Relaxed structures from a DFT study of these cases:
- the Al-F pair (Al on Cu's site and F on Cu's site) in Cu (Fm-3m); 108-site supercell
- Al on Cu's site in Cu (Fm-3m); 108-site supercell
- F on Cu's site in Cu (Fm-3m); 108-site supercell

They can include metastable forms, forms that only their symmetry keeps from distorting, and reference structures, such as a clean host or a free molecule. Many lattices were held, and may come from another functional. Learned potentials proposed many of the starting structures, and made any amorphous part.

A supercell with Al in place of Cu and F in place of Cu (1 Al, 106 Cu and 1 F atoms), relaxed in r2SCAN:
108
Lattice="0 0 10.7158 10.7158 0 0 0 10.7158 0" pbc="T T T"
Cu 0.033 0.021 0
Cu 3.562 -0.001 0
Al 7.119 0.025 0
Cu 1.794 1.807 0
Cu 5.334 1.809 0
Cu 8.951 1.812 0
Cu 0.003 3.591 0
Cu 3.56 3.584 0
Cu 7.145 3.582 0
Cu 5.337 5.35 0
Cu 1.779 5.365 0
Cu 8.93 5.374 0
Cu 3.553 7.14 0
Cu 7.123 7.111 0
Cu 10.693 7.166 0
Cu 1.77 8.93 0
Cu 5.332 8.909 0
F 8.394 9.466 0
Cu 1.786 0.001 1.791
Cu 0.014 1.802 1.791
Cu 3.57 1.79 1.787
Cu 7.158 1.785 1.792
Cu 1.785 3.582 1.788
Cu 5.354 3.573 1.787
Cu 8.935 3.581 1.791
Cu 3.562 5.358 1.788
Cu 7.143 5.357 1.791
Cu 10.714 5.368 1.784
Cu 1.776 7.146 1.784
Cu 5.342 7.13 1.791
Cu 8.928 7.132 1.803
Cu 0.011 8.932 1.803
Cu 3.563 8.924 1.791
Cu 5.359 10.702 1.792
Cu 8.985 0.055 1.894
Cu 7.089 8.874 1.894
Cu 0.029 0 3.597
Cu 3.57 0.005 3.572
Cu 1.795 1.795 3.575
Cu 5.356 1.788 3.566
Cu 8.939 1.815 3.601
Cu 0.01 3.58 3.575
Cu 3.571 3.572 3.573
Cu 7.139 3.574 3.572
Cu 5.349 5.348 3.575
Cu 8.935 5.343 3.585
Cu 1.785 5.358 3.572
Cu 0.003 7.14 3.572
Cu 3.564 7.133 3.575
Cu 7.144 7.115 3.597
Cu 1.801 8.925 3.585
Cu 5.329 8.921 3.601
Cu 8.942 8.917 3.586
Cu 7.145 10.714 3.589
Cu 1.803 0.005 5.358
Cu 5.351 0.005 5.358
Cu 8.941 0.001 5.358
Cu 0.017 1.797 5.358
Cu 3.578 1.791 5.358
Cu 7.138 1.793 5.358
Cu 1.796 3.576 5.358
Cu 5.353 3.566 5.358
Cu 8.934 3.577 5.358
Cu 3.568 5.348 5.358
Cu 7.139 5.341 5.358
Cu 0.009 5.357 5.358
Cu 1.787 7.135 5.358
Cu 5.347 7.127 5.358
Cu 8.938 7.129 5.358
Cu 0.015 8.922 5.358
Cu 3.567 8.926 5.358
Cu 7.143 8.919 5.358
Cu 0.029 0 7.119
Cu 3.57 0.005 7.144
Cu 1.795 1.795 7.141
Cu 5.356 1.788 7.15
Cu 8.939 1.815 7.115
Cu 0.01 3.58 7.141
Cu 3.571 3.572 7.143
Cu 7.139 3.574 7.144
Cu 5.349 5.348 7.141
Cu 8.935 5.343 7.131
Cu 1.785 5.358 7.144
Cu 0.003 7.14 7.144
Cu 3.564 7.133 7.141
Cu 7.144 7.115 7.119
Cu 1.801 8.925 7.131
Cu 5.329 8.921 7.115
Cu 8.942 8.917 7.13
Cu 7.145 10.714 7.127
Cu 8.985 0.055 8.822
Cu 7.089 8.874 8.822
Cu 1.786 0.001 8.924
Cu 0.014 1.802 8.925
Cu 3.57 1.79 8.929
Cu 7.158 1.785 8.924
Cu 1.785 3.582 8.928
Cu 5.354 3.573 8.929
Cu 8.935 3.581 8.925
Cu 3.562 5.358 8.928
Cu 7.143 5.357 8.924
Cu 10.714 5.368 8.932
Cu 1.776 7.146 8.932
Cu 5.342 7.13 8.925
Cu 8.928 7.132 8.913
Cu 0.011 8.932 8.913
Cu 3.563 8.924 8.925
Cu 5.359 10.702 8.924

A supercell with Al in place of Cu and F in place of Cu (1 Al, 106 Cu and 1 F atoms), relaxed in r2SCAN:
108
Lattice="0 0 10.7158 10.7158 0 0 0 10.7158 0" pbc="T T T"
Al 7.126 0.017 0
Cu 1.756 1.784 0.001
Cu 8.915 1.794 0.001
Cu 3.53 3.637 0.006
Cu 7.152 3.575 0.002
Cu 10.71 3.576 0.002
Cu 1.776 5.365 0.002
Cu 5.364 5.367 0.001
Cu 8.939 5.368 0.002
Cu 0.004 7.141 0.002
Cu 3.57 7.144 0.001
Cu 7.148 7.146 0.002
Cu 1.775 8.922 0.001
Cu 5.359 8.934 0
Cu 8.939 8.92 0.001
Cu 3.559 10.673 -0.001
Cu 10.706 10.715 0
Cu 1.786 0.001 1.783
Cu 8.935 0.002 1.799
Cu 3.553 1.781 1.837
Cu 7.152 1.797 1.815
Cu 10.71 1.788 1.792
Cu 1.781 3.568 1.789
Cu 5.372 3.603 1.823
Cu 8.93 3.573 1.793
Cu 3.573 5.364 1.795
Cu 7.149 5.358 1.786
Cu 10.713 5.358 1.789
Cu 1.783 7.144 1.788
Cu 5.36 7.146 1.79
Cu 8.933 7.144 1.79
Cu 3.572 8.924 1.796
Cu 7.149 8.922 1.801
Cu 10.714 8.928 1.79
Cu 5.359 10.686 1.834
Cu 7.15 0.001 3.587
Cu 1.779 1.786 3.578
Cu 5.363 1.79 3.585
Cu 8.948 1.789 3.591
Cu 0.001 3.577 3.573
Cu 3.571 3.58 3.577
Cu 7.15 3.576 3.581
Cu 1.781 5.358 3.57
Cu 5.359 5.373 3.584
Cu 8.934 5.36 3.573
Cu 0.002 7.142 3.571
Cu 3.566 7.141 3.574
Cu 7.151 7.138 3.575
Cu 1.782 8.927 3.57
Cu 5.359 8.907 3.596
Cu 8.936 8.926 3.575
Cu 0.005 10.712 3.574
Cu 3.571 10.708 3.583
Cu 0.013 1.788 5.356
Cu 3.565 1.789 5.36
Cu 7.153 1.792 5.36
Cu 1.782 3.578 5.357
Cu 5.358 3.582 5.359
Cu 8.936 3.579 5.357
Cu 0.001 5.362 5.356
Cu 3.565 5.361 5.358
Cu 7.151 5.36 5.358
Cu 1.78 7.141 5.356
Cu 5.358 7.134 5.359
Cu 8.938 7.14 5.355
Cu 0.003 8.922 5.355
Cu 3.564 8.921 5.357
Cu 7.154 8.92 5.357
Cu 1.784 10.71 5.356
Cu 5.358 10.712 5.359
Cu 8.941 10.711 5.357
Cu 7.152 0 7.129
Cu 1.774 1.787 7.136
Cu 5.362 1.789 7.131
Cu 8.952 1.79 7.124
Cu -0.001 3.58 7.141
Cu 3.569 3.581 7.141
Cu 7.151 3.577 7.137
Cu 1.78 5.36 7.145
Cu 5.358 5.371 7.136
Cu 8.934 5.361 7.142
Cu 0 7.14 7.141
Cu 3.564 7.141 7.142
Cu 7.152 7.138 7.14
Cu 1.779 8.924 7.141
Cu 5.358 8.907 7.12
Cu 8.937 8.924 7.138
Cu 0.003 10.71 7.138
Cu 3.566 10.704 7.132
Cu 8.937 0.001 8.917
Cu 3.536 1.773 8.867
Cu 7.162 1.796 8.896
Cu 10.71 1.789 8.925
Cu 1.778 3.573 8.929
Cu 5.373 3.605 8.894
Cu 8.932 3.575 8.926
Cu 3.572 5.365 8.925
Cu 7.149 5.358 8.933
Cu 10.712 5.36 8.93
Cu 1.781 7.143 8.93
Cu 5.361 7.147 8.927
Cu 8.932 7.142 8.928
Cu 3.569 8.922 8.92
Cu 7.151 8.921 8.915
Cu 10.712 8.925 8.926
Cu 1.779 10.711 8.932
Cu 5.362 10.681 8.877
F 4.847 1.921 10.651

A supercell with Al in place of Cu and F in place of Cu (1 Al, 106 Cu and 1 F atoms), relaxed in r2SCAN:
108
Lattice="0 0 10.7158 10.7158 0 0 0 10.7158 0" pbc="T T T"
Al 7.131 0 0.001
Cu 10.688 0 0.002
Cu 1.757 1.835 0.005
Cu 5.356 1.803 0.002
Cu 8.932 1.798 0
Cu 3.574 3.577 0.002
Cu 7.156 3.589 0.001
Cu 1.784 5.358 -0.001
Cu 5.359 5.358 0.002
Cu 8.94 5.358 -0.001
Cu 3.574 7.139 0.002
Cu 7.156 7.127 0.001
Cu 1.757 8.881 0.005
Cu 5.356 8.913 0.002
Cu 8.932 8.917 0
Cu 1.763 0 1.831
Cu 5.352 0 1.799
Cu 8.932 0 1.799
Cu 0 1.789 1.79
Cu 3.58 1.814 1.815
Cu 7.141 1.797 1.797
Cu 1.788 3.577 1.793
Cu 5.359 3.576 1.789
Cu 8.932 3.576 1.793
Cu 0.001 5.358 1.789
Cu 3.573 5.358 1.792
Cu 7.147 5.358 1.792
Cu 1.788 7.139 1.793
Cu 5.359 7.139 1.789
Cu 8.932 7.14 1.793
Cu 0 8.927 1.79
Cu 3.58 8.902 1.815
Cu 7.141 8.919 1.797
Cu 3.573 0 3.576
Cu 7.153 0 3.587
Cu 10.71 0 3.581
Cu 1.788 1.793 3.576
Cu 5.358 1.788 3.575
Cu 8.931 1.793 3.575
Cu 0 3.576 3.574
Cu 3.573 3.587 3.586
Cu 7.145 3.577 3.577
Cu 1.784 5.358 3.575
Cu 5.363 5.358 3.576
Cu 8.932 5.358 3.576
Cu 0 7.14 3.574
Cu 3.573 7.129 3.586
Cu 7.145 7.138 3.577
Cu 1.788 8.923 3.576
Cu 5.358 8.927 3.575
Cu 8.931 8.923 3.575
Cu 1.783 0 5.357
Cu 5.359 0 5.357
Cu 8.937 0 5.357
Cu 0 1.79 5.356
Cu 3.573 1.791 5.357
Cu 7.145 1.792 5.357
Cu 1.784 3.575 5.357
Cu 5.362 3.575 5.359
Cu 8.932 3.577 5.357
Cu -0.001 5.358 5.357
Cu 3.574 5.358 5.36
Cu 7.149 5.358 5.358
Cu 1.784 7.141 5.357
Cu 5.362 7.141 5.359
Cu 8.932 7.139 5.357
Cu 0 8.926 5.356
Cu 3.573 8.925 5.357
Cu 7.145 8.924 5.357
Cu 3.574 0 7.137
Cu 7.154 0 7.128
Cu 10.709 0 7.133
Cu 1.788 1.792 7.138
Cu 5.359 1.787 7.141
Cu 8.93 1.794 7.139
Cu 0 3.575 7.139
Cu 3.573 3.584 7.132
Cu 7.144 3.578 7.138
Cu 1.785 5.358 7.14
Cu 5.362 5.358 7.143
Cu 8.932 5.358 7.138
Cu 0 7.141 7.139
Cu 3.573 7.131 7.132
Cu 7.144 7.138 7.138
Cu 1.788 8.923 7.138
Cu 5.359 8.928 7.141
Cu 8.93 8.922 7.139
Cu 1.749 0 8.875
Cu 5.36 0 8.915
Cu 8.932 0 8.918
Cu 3.583 1.816 8.903
Cu 7.141 1.798 8.92
Cu 10.714 1.79 8.926
Cu 1.789 3.576 8.923
Cu 5.359 3.575 8.931
Cu 8.931 3.577 8.922
Cu 0.002 5.358 8.924
Cu 3.573 5.358 8.927
Cu 7.146 5.358 8.925
Cu 1.789 7.14 8.923
Cu 5.359 7.14 8.931
Cu 8.931 7.139 8.922
Cu 3.583 8.9 8.903
Cu 7.141 8.918 8.92
Cu 10.714 8.925 8.926
F 3.083 0 10.648
Cu 10.711 3.581 10.715
Cu 10.711 7.135 10.715

A supercell with Al in place of Cu and F in place of Cu (1 Al, 106 Cu and 1 F atoms), relaxed in r2SCAN:
108
Lattice="0 0 10.7158 10.7158 0 0 0 10.7158 0" pbc="T T T"
Cu 0.011 0.001 0.004
Cu 1.8 1.792 0.013
Cu 5.339 1.797 0.006
Cu 8.942 1.796 0.003
Cu 0.008 3.578 0.004
Cu 7.143 3.584 0.004
Cu 1.79 5.358 0
Cu 8.937 5.375 0.017
Cu 0.014 7.138 0.002
Cu 3.566 7.14 0.001
Cu 7.142 7.139 0.001
Cu 1.788 8.926 0.002
Cu 8.949 8.904 0.016
Al 7.143 10.709 0.002
Cu 0.009 1.791 1.788
Cu 3.573 1.79 1.791
Cu 7.139 1.796 1.794
Cu 1.788 3.577 1.788
Cu 5.348 3.581 1.787
Cu 8.934 3.579 1.788
Cu 0.009 5.36 1.79
Cu 3.566 5.362 1.787
Cu 7.138 5.364 1.788
Cu 1.791 7.142 1.79
Cu 5.347 7.143 1.787
Cu 8.937 7.142 1.794
Cu 0.011 8.926 1.793
Cu 3.567 8.925 1.788
Cu 7.141 8.916 1.793
Cu 1.788 10.715 1.791
Cu 5.345 10.713 1.79
Cu 8.942 10.713 1.795
Cu 0.006 0.003 3.576
Cu 1.795 1.788 3.565
Cu 5.344 1.789 3.567
Cu 8.936 1.79 3.562
Cu 0.005 3.571 3.573
Cu 3.565 3.576 3.575
Cu 7.14 3.582 3.567
Cu 1.785 5.356 3.576
Cu 5.348 5.361 3.571
Cu 8.933 5.37 3.561
Cu 0.008 7.142 3.578
Cu 3.565 7.142 3.573
Cu 7.139 7.141 3.574
Cu 1.786 8.929 3.577
Cu 5.348 8.925 3.57
Cu 8.936 8.917 3.565
Cu 3.565 10.714 3.576
Cu 7.144 10.709 3.57
Cu 0.016 1.788 5.345
Cu 7.104 1.789 5.303
Cu 8.94 3.604 5.325
Cu 8.945 10.686 5.33
Cu 1.782 0.003 5.363
Cu 3.565 1.787 5.358
Cu 1.78 3.569 5.365
Cu 5.353 3.576 5.358
Cu 0.003 5.352 5.363
Cu 3.566 5.356 5.357
Cu 7.144 5.362 5.351
Cu 1.785 7.14 5.359
Cu 5.352 7.142 5.353
Cu 8.936 7.141 5.355
Cu 0.007 8.93 5.363
Cu 3.565 8.929 5.356
Cu 7.144 8.923 5.354
Cu 5.352 10.712 5.359
F 8.548 1.757 6.999
Cu 1.772 1.788 7.146
Cu 5.341 1.789 7.142
Cu 0.001 3.573 7.147
Cu 3.569 3.576 7.142
Cu 7.126 3.614 7.143
Cu 1.793 5.361 7.144
Cu 5.352 5.365 7.139
Cu 8.938 5.357 7.143
Cu 0.01 7.14 7.142
Cu 3.572 7.139 7.139
Cu 7.145 7.139 7.138
Cu 1.796 8.92 7.142
Cu 5.345 8.916 7.141
Cu 8.943 8.924 7.143
Cu 0.017 10.712 7.143
Cu 3.564 10.714 7.14
Cu 7.121 10.672 7.148
Cu 1.784 0.005 8.927
Cu 5.349 0.001 8.918
Cu 0.011 1.793 8.943
Cu 3.567 1.791 8.927
Cu 1.783 3.572 8.926
Cu 5.359 3.575 8.923
Cu 0.005 5.356 8.928
Cu 3.57 5.357 8.927
Cu 7.149 5.363 8.93
Cu 1.789 7.139 8.929
Cu 5.353 7.141 8.927
Cu 8.941 7.14 8.929
Cu 0.011 8.926 8.927
Cu 3.566 8.926 8.928
Cu 7.15 8.914 8.922
Cu 8.956 10.694 8.947
Cu 7.132 1.799 8.956
Cu 8.94 3.599 8.958
Cu 3.565 0 10.714
Cu 3.568 3.579 10.712
Cu 5.35 5.361 10.714
Cu 5.343 8.918 10.712
